Relaxed structures from a DFT study of these cases:
- a 2-atom Mn cluster on α-cristobalite SiO2(101) with 4.9 single silanols per nm²
- a single Mn adatom on α-cristobalite SiO2(101) with 4.9 single silanols per nm²
- a 3-atom Mn cluster on α-cristobalite SiO2(101) with 4.9 single silanols per nm²
- a 4-atom Mn cluster on α-cristobalite SiO2(101) with 4.9 single silanols per nm²
- a 5-atom Mn cluster on α-cristobalite SiO2(101) with 4.9 single silanols per nm²
- a 6-atom Mn cluster on α-cristobalite SiO2(101) with 4.9 single silanols per nm²

They can include metastable forms and reference structures, such as a clean host or a free molecule. Learned potentials proposed many of the starting structures, and made any amorphous part.

A slab (H16Mn2O64Si32, net moment 10 μB), relaxed in r2SCAN+rVV10 with the first 40 atoms held:
114
Lattice="12.8567 0 0 -2.0524 12.6918 0 0 0 26.8" pbc="T T F"
H 7.08 2.814 2
H 3.353 5.987 2
H -0.375 9.16 2
H 8.755 12.333 2
H 1.73 0.184 2.474
H 10.859 3.357 2.474
H 7.132 6.53 2.474
H 3.405 9.703 2.474
O 5.86 1.102 3.332
O 2.133 4.275 3.332
O 11.262 7.448 3.332
O 7.535 10.621 3.332
Si 6.589 2.542 3.355
Si 2.862 5.715 3.355
Si -0.866 8.888 3.355
Si 8.264 12.061 3.355
Si 2.254 0.294 3.843
O 9.267 0.518 3.774
Si 11.383 3.467 3.843
O 5.539 3.691 3.774
Si 7.656 6.64 3.843
O 1.812 6.864 3.774
Si 3.929 9.813 3.843
O 10.941 10.037 3.774
O 0 2.816 3.898
O 9.129 5.989 3.898
O 5.402 9.162 3.898
O 1.675 12.335 3.898
Si 5.232 0.017 4.345
O 2.383 1.84 4.29
Si 1.505 3.19 4.345
O 11.512 5.013 4.29
Si 10.634 6.363 4.345
O 7.785 8.186 4.29
Si 6.907 9.536 4.345
O 4.058 11.359 4.29
O 7.806 2.578 4.414
O 4.078 5.75 4.414
O 0.351 8.923 4.414
O 9.48 12.096 4.414
Si 9.107 1.72 4.851
O 10.407 2.677 4.863
Si 5.379 4.891 4.851
O 6.678 5.85 4.864
Si 1.651 8.066 4.854
O 2.954 9.021 4.864
Si 10.776 11.237 4.852
O -0.775 12.189 4.864
O 5.246 0.641 5.831
O 1.524 3.834 5.824
O 10.659 7.014 5.819
O 6.913 10.182 5.822
O 5.195 4.308 6.347
O 10.548 10.66 6.342
O 8.933 1.147 6.351
O 1.477 7.501 6.36
O 9.178 5.372 7.226
Si 4.583 0.428 7.284
O 0.096 2.17 7.258
Si 0.863 3.595 7.273
Si 9.976 6.779 7.255
O 5.436 8.576 7.273
Si 6.245 9.986 7.272
O 1.706 11.726 7.293
O 3.59 1.665 7.594
O -0.159 4.802 7.604
O 8.964 7.993 7.58
O 5.255 11.211 7.604
Si 9.419 1.385 7.879
Si 5.673 4.535 7.878
Si 1.924 7.719 7.902
Si 11.052 10.855 7.869
O -0.338 10.215 8.047
O 10.883 0.764 8.137
O 7.143 3.933 8.141
O 9.541 2.957 8.223
O 5.79 6.117 8.204
O 3.399 7.116 8.181
O -1.662 12.419 8.244
O 2.043 9.283 8.285
O 5.747 0.451 8.404
Si 12.435 1.116 8.385
O 2.027 3.634 8.398
Si 8.692 4.32 8.366
O 11.133 6.788 8.386
Si 4.951 7.479 8.357
O 7.417 9.981 8.385
Si 1.181 10.649 8.387
Si -0.402 5.928 8.746
Si 8.726 9.105 8.736
O 8.358 0.636 8.838
Si 3.351 2.773 8.751
O 4.616 3.781 8.84
O 0.869 6.926 8.836
O 10.009 10.083 8.841
Si 5.041 12.323 8.774
O 8.924 4.996 9.83
O -0.188 1.77 9.856
O 5.24 8.098 9.864
O 1.335 11.334 9.851
H 6.18 8.108 10.128
O 8.333 8.362 10.136
H 0.716 1.723 10.197
O 3.007 2.049 10.166
H 9.826 4.941 10.175
O -0.766 5.226 10.168
O 4.761 11.618 10.201
H 8.767 7.526 10.342
H 3.463 1.226 10.377
H -0.297 4.423 10.415
H 1.832 10.842 10.526
H 5.463 11.352 10.858
Mn 4.211 9.408 11.366
Mn 6.274 9.766 12.95

A slab (H16Mn2O64Si32, net moment 10 μB), relaxed in r2SCAN+rVV10 with the first 40 atoms held:
114
Lattice="12.8567 0 0 -2.0524 12.6918 0 0 0 26.8" pbc="T T F"
H 7.08 2.814 2
H 3.353 5.987 2
H -0.375 9.16 2
H 8.755 12.333 2
H 1.73 0.184 2.474
H 10.859 3.357 2.474
H 7.132 6.53 2.474
H 3.405 9.703 2.474
O 5.86 1.102 3.332
O 2.133 4.275 3.332
O 11.262 7.448 3.332
O 7.535 10.621 3.332
Si 6.589 2.542 3.355
Si 2.862 5.715 3.355
Si -0.866 8.888 3.355
Si 8.264 12.061 3.355
Si 2.254 0.294 3.843
O 9.267 0.518 3.774
Si 11.383 3.467 3.843
O 5.539 3.691 3.774
Si 7.656 6.64 3.843
O 1.812 6.864 3.774
Si 3.929 9.813 3.843
O 10.941 10.037 3.774
O 0 2.816 3.898
O 9.129 5.989 3.898
O 5.402 9.162 3.898
O 1.675 12.335 3.898
Si 5.232 0.017 4.345
O 2.383 1.84 4.29
Si 1.505 3.19 4.345
O 11.512 5.013 4.29
Si 10.634 6.363 4.345
O 7.785 8.186 4.29
Si 6.907 9.536 4.345
O 4.058 11.359 4.29
O 7.806 2.578 4.414
O 4.078 5.75 4.414
O 0.351 8.923 4.414
O 9.48 12.096 4.414
Si 9.1 1.719 4.85
O 10.409 2.668 4.866
Si 5.38 4.893 4.852
O 6.68 5.849 4.864
Si 1.651 8.066 4.856
O 2.954 9.02 4.863
Si 10.779 11.239 4.857
O -0.774 12.194 4.864
O 5.258 0.663 5.822
O 1.526 3.809 5.833
O 10.661 6.994 5.829
O 6.936 10.177 5.822
O 8.849 1.15 6.338
O 5.199 4.319 6.353
O 1.467 7.509 6.364
O 10.587 10.687 6.363
O 9.25 5.29 7.245
O 5.501 8.482 7.222
O 1.773 11.656 7.215
Si 4.605 0.383 7.263
O 0.072 2.17 7.298
Si 0.874 3.576 7.287
Si 10.01 6.723 7.277
Si 6.273 9.906 7.263
O 3.569 1.571 7.626
O -0.121 4.798 7.619
O 8.978 7.917 7.622
O 5.242 11.098 7.608
Si 9.376 1.306 7.859
Si 5.699 4.517 7.882
Si 1.949 7.707 7.899
Si 11.059 10.874 7.904
O 10.846 0.661 7.98
O 7.169 3.902 8.114
O 3.424 7.096 8.129
O -0.316 10.275 8.12
O 9.533 2.861 8.284
O 5.797 6.077 8.28
O 2.056 9.268 8.305
O -1.695 12.43 8.333
O 5.765 0.406 8.385
Si 12.35 1.099 8.377
O 2.063 3.583 8.391
Si 8.718 4.255 8.381
O 11.165 6.742 8.406
Si 4.974 7.462 8.374
O 7.436 9.923 8.386
Si 1.227 10.65 8.372
Si 3.387 2.728 8.737
O 8.352 0.518 8.833
O 4.654 3.715 8.824
Si -0.359 5.903 8.789
Si 8.751 9.057 8.754
O 10.026 10.048 8.834
Si 5.021 12.222 8.755
O 0.911 6.911 8.852
O 8.927 4.934 9.845
O 5.2 8.169 9.826
O 1.427 11.394 9.813
O 12.48 1.706 9.877
H 12.154 2.596 10.053
H 3.135 1.037 10.205
O 3.139 2.007 10.201
H 9.815 4.882 10.223
O -0.675 5.176 10.202
H 6.095 8.103 10.188
O 8.386 8.36 10.179
H 2.315 11.342 10.191
O 4.662 11.508 10.171
H 5.016 10.626 10.331
H 8.81 7.522 10.391
H 0.116 4.896 10.765
Mn 2.502 5.609 11.511
Mn 1.88 3.075 11.751

A slab (H16Mn2O64Si32, net moment 10 μB), relaxed in r2SCAN+rVV10 with the first 40 atoms held:
114
Lattice="12.8567 0 0 -2.0524 12.6918 0 0 0 26.8" pbc="T T F"
H 7.08 2.814 2
H 3.353 5.987 2
H -0.375 9.16 2
H 8.755 12.333 2
H 1.73 0.184 2.474
H 10.859 3.357 2.474
H 7.132 6.53 2.474
H 3.405 9.703 2.474
O 5.86 1.102 3.332
O 2.133 4.275 3.332
O 11.262 7.448 3.332
O 7.535 10.621 3.332
Si 6.589 2.542 3.355
Si 2.862 5.715 3.355
Si -0.866 8.888 3.355
Si 8.264 12.061 3.355
Si 2.254 0.294 3.843
O 9.267 0.518 3.774
Si 11.383 3.467 3.843
O 5.539 3.691 3.774
Si 7.656 6.64 3.843
O 1.812 6.864 3.774
Si 3.929 9.813 3.843
O 10.941 10.037 3.774
O 0 2.816 3.898
O 9.129 5.989 3.898
O 5.402 9.162 3.898
O 1.675 12.335 3.898
Si 5.232 0.017 4.345
O 2.383 1.84 4.29
Si 1.505 3.19 4.345
O 11.512 5.013 4.29
Si 10.634 6.363 4.345
O 7.785 8.186 4.29
Si 6.907 9.536 4.345
O 4.058 11.359 4.29
O 7.806 2.578 4.414
O 4.078 5.75 4.414
O 0.351 8.923 4.414
O 9.48 12.096 4.414
Si 5.378 4.89 4.849
Si 9.107 1.72 4.852
O 10.408 2.677 4.862
O 6.677 5.851 4.864
Si 1.652 8.066 4.855
O 2.954 9.021 4.864
Si 10.777 11.238 4.853
O -0.774 12.189 4.865
O 5.245 0.644 5.828
O 1.53 3.837 5.822
O 10.666 7.017 5.817
O 6.897 10.181 5.826
O 5.194 4.289 6.337
O 10.554 10.669 6.349
O 8.934 1.153 6.352
O 1.477 7.5 6.362
O 0.108 2.158 7.244
O 9.179 5.368 7.208
Si 9.98 6.773 7.25
Si 4.587 0.428 7.282
Si 0.868 3.588 7.267
O 5.431 8.579 7.291
Si 6.242 9.989 7.285
O 1.73 11.712 7.295
O 3.575 1.651 7.589
O -0.165 4.787 7.595
O 8.967 7.985 7.576
O 5.259 11.209 7.648
Si 9.419 1.392 7.881
Si 5.673 4.519 7.866
Si 1.921 7.707 7.907
Si 11.056 10.859 7.878
O 10.884 0.772 8.136
O 7.146 3.925 8.133
O -0.33 10.229 8.058
O 9.549 2.965 8.228
O 5.788 6.103 8.173
O 3.396 7.102 8.186
O 2.04 9.269 8.299
O -1.668 12.42 8.272
O 5.752 0.478 8.395
Si 12.436 1.123 8.383
O 2.028 3.631 8.395
Si 8.691 4.323 8.356
O 11.134 6.776 8.384
Si 4.95 7.461 8.354
O 7.427 9.975 8.386
Si 1.194 10.644 8.393
Si 3.349 2.763 8.746
Si -0.405 5.908 8.742
Si 8.734 9.095 8.734
O 8.361 0.649 8.842
O 4.619 3.765 8.832
O 0.864 6.908 8.835
O 10.017 10.071 8.844
Si 5.034 12.344 8.799
O -0.188 1.81 9.842
O 8.918 5.023 9.812
O 5.259 8.035 9.874
O 1.347 11.326 9.86
H 6.207 8.064 10.106
O 8.346 8.336 10.131
H 0.714 1.758 10.188
O 3.003 2.041 10.162
H 9.819 4.969 10.162
O -0.765 5.185 10.156
O 4.715 11.709 10.244
H -0.384 4.316 10.326
H 8.729 7.462 10.283
H 3.448 1.211 10.366
H 1.944 10.9 10.492
H 5.401 11.284 10.829
Mn 4.334 9.226 11.52
Mn 6.615 9.786 12.709

A slab (H16Mn2O64Si32, net moment 10 μB), relaxed in r2SCAN+rVV10 with the first 40 atoms held:
114
Lattice="12.8567 0 0 -2.0524 12.6918 0 0 0 26.8" pbc="T T F"
H 7.08 2.814 2
H 3.353 5.987 2
H -0.375 9.16 2
H 8.755 12.333 2
H 1.73 0.184 2.474
H 10.859 3.357 2.474
H 7.132 6.53 2.474
H 3.405 9.703 2.474
O 5.86 1.102 3.332
O 2.133 4.275 3.332
O 11.262 7.448 3.332
O 7.535 10.621 3.332
Si 6.589 2.542 3.355
Si 2.862 5.715 3.355
Si -0.866 8.888 3.355
Si 8.264 12.061 3.355
Si 2.254 0.294 3.843
O 9.267 0.518 3.774
Si 11.383 3.467 3.843
O 5.539 3.691 3.774
Si 7.656 6.64 3.843
O 1.812 6.864 3.774
Si 3.929 9.813 3.843
O 10.941 10.037 3.774
O 0 2.816 3.898
O 9.129 5.989 3.898
O 5.402 9.162 3.898
O 1.675 12.335 3.898
Si 5.232 0.017 4.345
O 2.383 1.84 4.29
Si 1.505 3.19 4.345
O 11.512 5.013 4.29
Si 10.634 6.363 4.345
O 7.785 8.186 4.29
Si 6.907 9.536 4.345
O 4.058 11.359 4.29
O 7.806 2.578 4.414
O 4.078 5.75 4.414
O 0.351 8.923 4.414
O 9.48 12.096 4.414
Si 9.103 1.72 4.847
Si 10.776 11.24 4.845
O 10.41 2.671 4.865
Si 5.377 4.892 4.851
O 6.681 5.846 4.864
Si 1.65 8.066 4.853
O 2.954 9.02 4.865
O -0.773 12.189 4.867
O 5.295 0.643 5.83
O 1.517 3.803 5.84
O 10.679 6.999 5.825
O 6.952 10.146 5.839
O 8.883 1.144 6.335
O 5.173 4.315 6.345
O 10.547 10.669 6.339
O 1.44 7.52 6.357
O 1.828 11.649 7.245
Si 4.68 0.371 7.289
O 0.152 2.141 7.34
Si 0.929 3.562 7.324
O 9.285 5.296 7.253
Si 10.062 6.714 7.283
O 5.56 8.467 7.304
Si 6.333 9.886 7.304
O 3.636 1.548 7.64
O 9.016 7.895 7.64
O -0.089 4.754 7.699
O 5.332 11.094 7.657
Si 9.437 1.311 7.845
Si -1.753 10.834 7.844
Si 5.726 4.487 7.858
Si 1.985 7.67 7.876
O -0.276 10.19 7.948
O 10.904 0.637 7.955
O 7.202 3.85 7.988
O 3.45 7.017 7.995
O 9.59 2.865 8.265
Si 8.732 4.228 8.345
O 5.837 6.041 8.283
O 2.106 9.231 8.319
Si 1.243 10.583 8.303
O -1.623 12.379 8.3
O 5.831 0.357 8.418
Si 12.41 1.051 8.367
O 2.141 3.569 8.394
O 11.23 6.741 8.393
Si 4.969 7.405 8.38
O 7.508 9.87 8.422
O 8.424 0.551 8.838
Si 3.448 2.696 8.762
O 4.723 3.683 8.84
Si -0.301 5.909 8.823
Si 8.845 9.034 8.771
O 10.112 10.036 8.842
Si 5.118 12.215 8.81
O 0.965 6.907 8.86
O 12.502 1.724 9.842
O 8.947 4.811 9.846
O 1.355 11.241 9.82
O 4.972 8.008 9.879
H 1.076 12.164 9.94
H 8.661 5.708 10.046
O 3.25 1.861 10.148
O 8.652 8.272 10.199
H 5.675 8.588 10.18
O 4.977 11.443 10.215
O -0.458 5.31 10.313
H 11.657 4.718 10.469
H 12.262 1.193 10.603
H 3.1 2.335 10.97
H 9.121 8.61 10.964
H 4.491 11.857 10.988
Mn 2.487 10.723 11.67
Mn 4.948 0.394 12.718

A slab (H16Mn2O64Si32, net moment 10 μB), relaxed in r2SCAN+rVV10 with the first 40 atoms held:
114
Lattice="12.8567 0 0 -2.0524 12.6918 0 0 0 26.8" pbc="T T F"
H 7.08 2.814 2
H 3.353 5.987 2
H -0.375 9.16 2
H 8.755 12.333 2
H 1.73 0.184 2.474
H 10.859 3.357 2.474
H 7.132 6.53 2.474
H 3.405 9.703 2.474
O 5.86 1.102 3.332
O 2.133 4.275 3.332
O 11.262 7.448 3.332
O 7.535 10.621 3.332
Si 6.589 2.542 3.355
Si 2.862 5.715 3.355
Si -0.866 8.888 3.355
Si 8.264 12.061 3.355
Si 2.254 0.294 3.843
O 9.267 0.518 3.774
Si 11.383 3.467 3.843
O 5.539 3.691 3.774
Si 7.656 6.64 3.843
O 1.812 6.864 3.774
Si 3.929 9.813 3.843
O 10.941 10.037 3.774
O 0 2.816 3.898
O 9.129 5.989 3.898
O 5.402 9.162 3.898
O 1.675 12.335 3.898
Si 5.232 0.017 4.345
O 2.383 1.84 4.29
Si 1.505 3.19 4.345
O 11.512 5.013 4.29
Si 10.634 6.363 4.345
O 7.785 8.186 4.29
Si 6.907 9.536 4.345
O 4.058 11.359 4.29
O 7.806 2.578 4.414
O 4.078 5.75 4.414
O 0.351 8.923 4.414
O 9.48 12.096 4.414
Si 9.098 1.717 4.848
Si 5.381 4.893 4.85
O 10.408 2.666 4.867
O 6.681 5.85 4.865
Si 1.652 8.067 4.856
O 2.954 9.021 4.863
Si 10.779 11.238 4.856
O -0.775 12.195 4.863
O 5.273 0.668 5.818
O 1.501 3.795 5.846
O 10.664 7.003 5.824
O 6.937 10.182 5.821
O 8.832 1.13 6.325
O 5.205 4.316 6.35
O 1.477 7.51 6.364
O 10.597 10.673 6.359
O 5.514 8.492 7.229
O 1.774 11.669 7.203
Si 4.614 0.389 7.254
Si 0.882 3.579 7.32
O 9.278 5.3 7.251
Si 10.02 6.738 7.276
Si 6.282 9.917 7.265
O 0.103 2.167 7.384
O 3.584 1.587 7.603
O 8.978 7.924 7.621
O 5.247 11.105 7.617
O -0.102 4.801 7.686
Si 9.385 1.292 7.836
O 10.845 0.62 7.919
Si 5.728 4.522 7.87
Si 1.973 7.718 7.895
Si 11.076 10.868 7.897
O 7.196 3.906 8.096
O 3.444 7.099 8.126
O -0.297 10.271 8.118
O 9.555 2.849 8.227
O 5.822 6.081 8.262
O 2.088 9.283 8.286
O -1.682 12.424 8.313
O 5.765 0.414 8.386
Si 12.32 1.07 8.4
O 2.095 3.602 8.405
Si 8.751 4.241 8.368
O 11.186 6.785 8.394
Si 4.993 7.462 8.374
O 7.448 9.938 8.386
Si 1.245 10.656 8.362
Si 3.421 2.74 8.714
O 8.36 0.528 8.831
O 4.69 3.72 8.824
Si -0.345 5.955 8.804
Si 8.761 9.067 8.752
O 10.045 10.043 8.833
Si 5.028 12.237 8.756
O 0.933 6.944 8.858
O 8.965 4.886 9.844
O 5.219 8.143 9.835
O 1.459 11.4 9.801
O 12.177 1.639 9.902
H 3.303 1.056 10.235
O 3.182 2.018 10.183
H 9.853 4.81 10.218
H 6.121 8.092 10.182
O 8.389 8.378 10.18
H 2.346 11.322 10.179
O 4.658 11.539 10.179
O -0.71 5.326 10.254
H 0.028 2.121 10.359
H 8.863 7.58 10.435
H 5.07 10.694 10.386
H -0.05 4.799 10.733
Mn 2.006 2.975 11.793
Mn 3.403 2.39 13.852

A slab (H16Mn2O64Si32, net moment 10 μB), relaxed in PBEsol with the first 40 atoms held:
114
Lattice="12.8567 0 0 -2.0524 12.6918 0 0 0 26.8" pbc="T T F"
H 7.08 2.814 2
H 3.353 5.987 2
H -0.375 9.16 2
H 8.755 12.333 2
H 1.73 0.184 2.474
H 10.859 3.357 2.474
H 7.132 6.53 2.474
H 3.405 9.703 2.474
O 5.86 1.102 3.332
O 2.133 4.275 3.332
O 11.262 7.448 3.332
O 7.535 10.621 3.332
Si 6.589 2.542 3.355
Si 2.862 5.715 3.355
Si -0.866 8.888 3.355
Si 8.264 12.061 3.355
Si 2.254 0.294 3.843
O 9.267 0.518 3.774
Si 11.383 3.467 3.843
O 5.539 3.691 3.774
Si 7.656 6.64 3.843
O 1.812 6.864 3.774
Si 3.929 9.813 3.843
O 10.941 10.037 3.774
O 0 2.816 3.898
O 9.129 5.989 3.898
O 5.402 9.162 3.898
O 1.675 12.335 3.898
Si 5.232 0.017 4.345
O 2.383 1.84 4.29
Si 1.505 3.19 4.345
O 11.512 5.013 4.29
Si 10.634 6.363 4.345
O 7.785 8.186 4.29
Si 6.907 9.536 4.345
O 4.058 11.359 4.29
O 7.806 2.578 4.414
O 4.078 5.75 4.414
O 0.351 8.923 4.414
O 9.48 12.096 4.414
Si 9.101 1.718 4.864
O 10.416 2.667 4.883
Si 5.383 4.892 4.867
O 6.688 5.85 4.88
Si 1.653 8.065 4.872
O 2.96 9.021 4.879
Si 10.781 11.238 4.873
O -0.768 12.194 4.88
O 5.263 0.661 5.83
O 10.664 6.988 5.84
O 6.942 10.179 5.828
O 1.524 3.794 5.85
O 8.832 1.168 6.367
O 5.207 4.336 6.385
O 1.471 7.525 6.395
O 10.59 10.702 6.396
O 5.499 8.47 7.229
O 1.747 11.655 7.224
Si 4.594 0.381 7.271
O 0.046 2.16 7.324
Si 0.864 3.565 7.309
O 9.25 5.27 7.264
Si 10.007 6.711 7.291
Si 6.268 9.902 7.269
O 3.56 1.583 7.618
O -0.127 4.8 7.634
O 8.962 7.907 7.625
O 5.224 11.095 7.601
Si 9.345 1.307 7.902
Si 5.685 4.534 7.932
Si 1.936 7.724 7.946
O 10.817 0.652 8.024
Si 11.039 10.882 7.955
O 7.158 3.92 8.195
O 3.417 7.121 8.204
O -0.331 10.294 8.205
O 5.747 0.41 8.411
Si 12.318 1.111 8.429
O 9.513 2.856 8.367
O 2.045 3.571 8.434
Si 8.716 4.271 8.443
O 5.783 6.092 8.36
O 11.157 6.75 8.434
Si 4.973 7.493 8.431
O 2.041 9.286 8.371
O 7.43 9.938 8.401
Si 1.22 10.68 8.426
O -1.724 12.436 8.415
Si 3.378 2.711 8.768
Si -0.371 5.894 8.823
Si 8.729 9.037 8.773
Si 4.995 12.197 8.775
O 8.325 0.504 8.881
O 4.642 3.712 8.872
O 0.9 6.912 8.899
O 10.011 10.029 8.882
O 12.44 1.749 9.93
O 8.963 4.989 9.894
O 5.24 8.249 9.861
O 1.467 11.462 9.85
H 12.036 2.625 10.085
H 3.162 0.958 10.189
O 3.121 1.943 10.215
H 9.885 4.961 10.226
O -0.716 5.155 10.232
H 6.173 8.207 10.169
O 8.325 8.31 10.185
H 2.392 11.41 10.179
O 4.605 11.445 10.175
H 8.67 7.408 10.326
H 4.897 10.514 10.261
H 0.086 4.805 10.789
Mn 2.349 5.445 11.483
Mn 1.634 2.966 11.556

A slab (H16Mn2O64Si32, net moment 10 μB), relaxed in rev-vdW-DF2 with the first 40 atoms held:
114
Lattice="12.8567 0 0 -2.0524 12.6918 0 0 0 26.8" pbc="T T F"
H 7.08 2.814 2
H 3.353 5.987 2
H -0.375 9.16 2
H 8.755 12.333 2
H 1.73 0.184 2.474
H 10.859 3.357 2.474
H 7.132 6.53 2.474
H 3.405 9.703 2.474
O 5.86 1.102 3.332
O 2.133 4.275 3.332
O 11.262 7.448 3.332
O 7.535 10.621 3.332
Si 6.589 2.542 3.355
Si 2.862 5.715 3.355
Si -0.866 8.888 3.355
Si 8.264 12.061 3.355
Si 2.254 0.294 3.843
O 9.267 0.518 3.774
Si 11.383 3.467 3.843
O 5.539 3.691 3.774
Si 7.656 6.64 3.843
O 1.812 6.864 3.774
Si 3.929 9.813 3.843
O 10.941 10.037 3.774
O 0 2.816 3.898
O 9.129 5.989 3.898
O 5.402 9.162 3.898
O 1.675 12.335 3.898
Si 5.232 0.017 4.345
O 2.383 1.84 4.29
Si 1.505 3.19 4.345
O 11.512 5.013 4.29
Si 10.634 6.363 4.345
O 7.785 8.186 4.29
Si 6.907 9.536 4.345
O 4.058 11.359 4.29
O 7.806 2.578 4.414
O 4.078 5.75 4.414
O 0.351 8.923 4.414
O 9.48 12.096 4.414
Si 9.1 1.715 4.869
O 10.417 2.668 4.893
Si 5.381 4.889 4.871
O 6.689 5.849 4.891
Si 1.652 8.062 4.875
O 2.962 9.021 4.89
Si 10.78 11.235 4.876
O -0.766 12.194 4.891
O 5.259 0.67 5.832
O 1.529 3.813 5.847
O 10.664 6.994 5.843
O 6.94 10.185 5.832
O 8.828 1.142 6.364
O 5.191 4.308 6.38
O 1.458 7.498 6.39
O 10.578 10.672 6.39
O 5.514 8.461 7.239
O 1.781 11.64 7.237
Si 4.602 0.383 7.282
O 0.076 2.145 7.313
Si 0.87 3.568 7.307
O 9.258 5.264 7.269
Si 10.008 6.713 7.298
Si 6.273 9.903 7.279
O 3.547 1.568 7.645
O -0.146 4.787 7.643
O 8.956 7.904 7.642
O 5.217 11.088 7.624
Si 9.381 1.277 7.89
Si 5.707 4.497 7.918
Si 1.963 7.687 7.933
Si 11.07 10.848 7.939
O 10.853 0.605 7.979
O 7.178 3.85 8.142
O 3.441 7.049 8.149
O -0.301 10.227 8.144
O 9.569 2.834 8.338
O 5.841 6.061 8.331
O 5.765 0.427 8.417
Si 12.352 1.073 8.406
O 2.053 3.593 8.433
Si 8.73 4.229 8.422
O 11.16 6.75 8.448
Si 4.991 7.445 8.411
O 2.099 9.253 8.352
O 7.438 9.944 8.415
Si 1.243 10.632 8.412
O -1.663 12.41 8.381
Si 3.376 2.718 8.781
Si -0.362 5.895 8.828
Si 8.741 9.044 8.791
Si 5.009 12.208 8.793
O 8.362 0.492 8.888
O 4.656 3.706 8.88
O 0.921 6.897 8.903
O 10.037 10.022 8.889
O 12.451 1.688 9.918
O 8.924 4.921 9.897
O 5.201 8.169 9.87
O 1.426 11.387 9.862
H 12.058 2.563 10.09
H 6.108 8.11 10.233
O 8.348 8.336 10.219
H 2.327 11.34 10.243
O 4.622 11.481 10.21
H 3.113 1.016 10.259
O 3.128 1.997 10.256
H 9.821 4.869 10.282
O -0.684 5.159 10.252
H 4.953 10.574 10.35
H 8.752 7.473 10.417
H 0.104 4.889 10.828
Mn 2.482 5.559 11.71
Mn 1.793 3.037 11.83

A slab (H16Mn2O64Si32, net moment 10 μB), relaxed in PBEsol with the first 40 atoms held:
114
Lattice="12.8567 0 0 -2.0524 12.6918 0 0 0 26.8" pbc="T T F"
H 7.08 2.814 2
H 3.353 5.987 2
H -0.375 9.16 2
H 8.755 12.333 2
H 1.73 0.184 2.474
H 10.859 3.357 2.474
H 7.132 6.53 2.474
H 3.405 9.703 2.474
O 5.86 1.102 3.332
O 2.133 4.275 3.332
O 11.262 7.448 3.332
O 7.535 10.621 3.332
Si 6.589 2.542 3.355
Si 2.862 5.715 3.355
Si -0.866 8.888 3.355
Si 8.264 12.061 3.355
Si 2.254 0.294 3.843
O 9.267 0.518 3.774
Si 11.383 3.467 3.843
O 5.539 3.691 3.774
Si 7.656 6.64 3.843
O 1.812 6.864 3.774
Si 3.929 9.813 3.843
O 10.941 10.037 3.774
O 0 2.816 3.898
O 9.129 5.989 3.898
O 5.402 9.162 3.898
O 1.675 12.335 3.898
Si 5.232 0.017 4.345
O 2.383 1.84 4.29
Si 1.505 3.19 4.345
O 11.512 5.013 4.29
Si 10.634 6.363 4.345
O 7.785 8.186 4.29
Si 6.907 9.536 4.345
O 4.058 11.359 4.29
O 7.806 2.578 4.414
O 4.078 5.75 4.414
O 0.351 8.923 4.414
O 9.48 12.096 4.414
Si 9.101 1.716 4.864
O 10.415 2.667 4.883
Si 5.384 4.892 4.866
O 6.687 5.851 4.881
Si 1.654 8.066 4.871
O 2.961 9.022 4.879
Si 10.781 11.237 4.872
O -0.768 12.195 4.879
O 5.276 0.667 5.826
O 10.666 7.001 5.833
O 6.941 10.183 5.828
O 1.496 3.782 5.861
O 8.825 1.145 6.355
O 5.213 4.334 6.384
O 1.482 7.53 6.397
O 10.6 10.682 6.389
O 5.504 8.483 7.236
O 1.75 11.666 7.211
Si 4.6 0.388 7.261
Si 0.872 3.567 7.342
O 9.272 5.284 7.265
Si 10.014 6.73 7.287
Si 6.274 9.914 7.273
O 0.076 2.159 7.413
O 3.566 1.595 7.594
O 8.957 7.916 7.62
O 5.225 11.104 7.609
O -0.109 4.805 7.7
Si 9.356 1.297 7.885
Si 5.711 4.538 7.923
Si 1.956 7.742 7.945
Si 11.053 10.874 7.945
O 10.817 0.617 7.987
O 7.183 3.931 8.186
O 3.43 7.129 8.21
O -0.314 10.286 8.199
O 9.529 2.851 8.309
O 5.8 6.097 8.344
O 5.746 0.423 8.408
O 2.078 3.596 8.444
Si 8.748 4.264 8.43
O 11.176 6.797 8.417
Si 4.987 7.495 8.431
O 2.071 9.306 8.362
O 7.436 9.951 8.404
Si 1.232 10.69 8.416
O -1.708 12.428 8.386
Si 12.294 1.083 8.466
Si 3.407 2.721 8.744
Si -0.36 5.95 8.833
Si 8.736 9.047 8.77
Si 4.997 12.216 8.774
O 8.33 0.515 8.878
O 4.672 3.717 8.87
O 0.916 6.95 8.905
O 10.026 10.025 8.877
O 1.488 11.481 9.838
O 9.009 4.954 9.89
O 5.258 8.226 9.872
O 12.161 1.669 9.967
H 3.274 0.969 10.188
O 3.176 1.95 10.2
H 9.935 4.905 10.211
H 6.196 8.195 10.166
O 8.325 8.326 10.184
H 2.415 11.417 10.16
O 4.594 11.476 10.178
O -0.754 5.311 10.28
H 4.922 10.563 10.299
H 0.046 2.146 10.416
H 8.716 7.449 10.357
H -0.112 4.714 10.733
Mn 1.955 2.897 11.778
Mn 3.261 2.433 13.885
